Relaxed structures: P4/mbm KAlF4(001) on C2/c BiVO4(010)

1 cell of KAlF4(001) on 1 of BiVO4(010), with [010] along [001]; the film is strained by +2.7% and +2.6% in the plane and −0.8% along its normal. The learned potential PET-MAD placed the film on the substrate, for up to three pairs of terminations. DFT then relaxed up to 6 Å on each side of the interface, with the rest of the substrate held and the rest of the film rigid, and the same atoms of each slab alone.

The interface (6 Al, 8 Bi, 24 F, 6 K, 32 O and 8 V atoms), relaxed in r2SCAN+rVV10:
84
Lattice="5.1104 0 0 0.0016 5.1177 0 0 0 56" pbc="T T F"
O 2.017 1.145 7.46
O 0.517 3.979 7.464
V 1.276 0.001 8.402
Bi 3.841 2.563 8.435
O 5.075 0.831 9.307
O 2.606 4.291 9.288
O 2.585 1.801 10.247
O 5.09 3.321 10.24
V 1.279 2.558 11.142
Bi 3.837 5.117 11.145
O 0.594 1.327 12.088
O 1.96 3.794 12.082
O 3.12 1.288 13.19
O 4.547 3.829 13.19
Bi 1.278 0 14.107
V 3.834 2.559 14.112
O 0 1.835 15.028
O 2.557 3.282 15.028
O 2.556 0.724 16.067
O 0.001 4.394 16.067
V 3.833 0 16.983
Bi 1.278 2.559 16.988
O 4.546 1.271 17.905
O 3.121 3.847 17.905
O 1.991 1.271 18.973
O 0.566 3.847 18.973
V 1.278 0 19.894
Bi 3.834 2.559 19.889
O 0.001 0.724 20.81
O 2.556 4.394 20.81
O 2.555 1.835 21.849
O 0.001 3.282 21.849
Bi 3.833 0 22.77
V 1.278 2.559 22.765
O 0.565 1.288 23.687
O 1.992 3.83 23.687
O 3.156 1.322 24.812
O 4.517 3.797 24.795
V 3.828 2.569 25.746
Bi 1.273 5.111 25.744
O 2.52 3.306 26.636
O 0.019 1.799 26.656
O 2.457 0.804 27.633
O 0.015 4.288 27.562
V 3.828 0.002 28.478
Bi 1.208 2.525 28.474
O 4.603 1.191 29.379
O 3.165 3.959 29.43
K 3.829 2.539 31.74
F 1.276 2.569 32.215
F 3.801 5.1 32.247
F 0.195 1.068 33.978
F 2.768 1.505 34.007
Al 1.264 2.553 33.991
F 4.87 3.6 34.005
F 2.33 4.038 34.031
Al 3.819 5.111 33.994
F 3.837 0.004 35.752
F 1.251 2.535 35.752
K 3.826 2.55 37.046
K 1.272 5.108 37.044
F 1.274 2.549 38.324
F 3.826 5.108 38.324
F 0.252 1.011 40.081
F 2.808 1.527 40.083
Al 1.272 2.549 40.081
F 4.846 3.569 40.081
F 2.292 4.087 40.083
Al 3.828 5.107 40.081
F 1.269 2.549 41.838
F 3.83 5.107 41.838
K 3.826 2.55 43.119
K 1.272 5.108 43.117
F 1.264 2.544 44.411
F 3.812 5.112 44.41
F 0.215 1.033 46.167
F 2.748 1.48 46.169
Al 1.258 2.548 46.172
F 4.875 3.611 46.151
F 2.302 4.061 46.166
Al 3.815 5.106 46.172
F 1.251 2.554 47.934
F 3.818 5.101 47.933
K 1.263 5.112 48.524

The strained slab of P4/mbm KAlF4(001) alone (6 Al, 24 F and 6 K atoms), relaxed in r2SCAN+rVV10:
36
Lattice="5.1104 0 0 0.0016 5.1177 0 0 0 30.24" pbc="T T F"
K 3.829 2.547 6.713
F 1.274 2.558 7.272
F 3.824 5.104 7.272
F 0.207 1.057 9.038
F 2.787 1.508 9.037
Al 1.272 2.55 9.03
F 4.867 3.592 9.04
Al 3.828 5.109 9.03
F 2.335 4.044 9.055
F 1.268 2.544 10.791
F 3.832 5.114 10.79
K 3.835 2.55 12.082
K 1.281 5.108 12.081
F 1.283 2.55 13.361
F 3.835 5.109 13.36
F 0.261 1.011 15.118
F 2.817 1.528 15.119
Al 1.282 2.549 15.118
F 4.855 3.57 15.117
F 2.302 4.088 15.119
Al 3.838 5.108 15.117
F 1.279 2.549 16.874
F 3.839 5.107 16.874
K 3.835 2.55 18.155
K 1.281 5.108 18.153
F 1.274 2.544 19.447
F 3.822 5.113 19.447
F 0.224 1.033 21.203
F 2.758 1.481 21.206
Al 1.267 2.549 21.209
F 4.885 3.612 21.187
F 2.311 4.062 21.202
Al 3.824 5.106 21.208
F 1.26 2.554 22.97
F 3.828 5.102 22.97
K 1.273 5.113 23.56

The interface (6 Al, 8 Bi, 24 F, 6 K, 32 O and 8 V atoms), relaxed in r2SCAN+rVV10:
84
Lattice="5.1104 0 0 0.0016 5.1177 0 0 0 56" pbc="T T F"
O 2.406 1.825 7.453
O 0.123 3.327 7.482
V 1.275 2.559 8.408
Bi 3.843 5.098 8.439
O 0.452 1.229 9.294
O 2.111 3.873 9.305
O 3.075 1.259 10.251
O 4.592 3.86 10.251
Bi 1.28 0.001 11.154
V 3.83 2.558 11.15
O 5.068 1.871 12.09
O 2.597 3.245 12.095
O 2.556 0.724 13.182
O 0.001 4.394 13.182
V 3.833 0 14.098
Bi 1.278 2.559 14.103
O 4.546 1.271 15.02
O 3.121 3.847 15.02
O 1.991 1.271 16.088
O 0.566 3.847 16.088
V 1.278 0 17.01
Bi 3.834 2.559 17.005
O 0.001 0.724 17.926
O 2.556 4.394 17.926
O 2.555 1.835 18.964
O 0.001 3.282 18.964
Bi 3.833 0 19.885
V 1.278 2.559 19.88
O 0.565 1.288 20.802
O 1.992 3.83 20.802
O 3.12 1.288 21.87
O 4.547 3.829 21.87
Bi 1.278 0 22.787
V 3.834 2.559 22.792
O 0 1.835 23.708
O 2.557 3.282 23.708
O 2.595 0.686 24.803
O 5.07 4.435 24.813
Bi 1.277 2.561 25.749
V 3.827 5.116 25.752
O 3.079 3.815 26.647
O 4.58 1.304 26.658
O 2.095 1.318 27.595
O 0.459 3.768 27.617
V 1.263 0.002 28.485
Bi 3.846 2.522 28.482
O 0.074 0.754 29.393
O 2.423 4.418 29.427
K 3.801 0.009 31.743
F 3.788 2.568 32.217
F 1.245 5.115 32.25
Al 1.238 0.005 33.998
F 2.748 1.057 34.009
F 0.166 1.495 33.997
Al 3.794 2.564 33.994
F 2.31 3.632 34.019
F 4.84 4.071 34.009
F 1.233 0.012 35.756
F 3.801 2.559 35.755
K 3.792 0.009 37.05
K 1.238 2.568 37.048
F 1.24 0.009 38.328
F 3.792 2.567 38.328
Al 1.238 0.009 40.085
F 2.775 1.031 40.087
F 0.219 1.547 40.085
Al 3.795 2.568 40.085
F 2.259 3.588 40.087
F 4.813 4.106 40.085
F 1.236 0.009 41.842
F 3.796 2.569 41.842
K 3.792 0.009 43.122
K 1.238 2.568 43.121
F 1.23 0.014 44.414
F 3.779 2.563 44.414
Al 1.224 0.01 46.176
F 2.715 1.077 46.173
F 0.182 1.525 46.17
Al 3.781 2.57 46.175
F 2.269 3.614 46.169
F 4.843 4.064 46.154
F 1.217 0.004 47.937
F 3.785 2.574 47.937
K 1.23 2.563 48.528
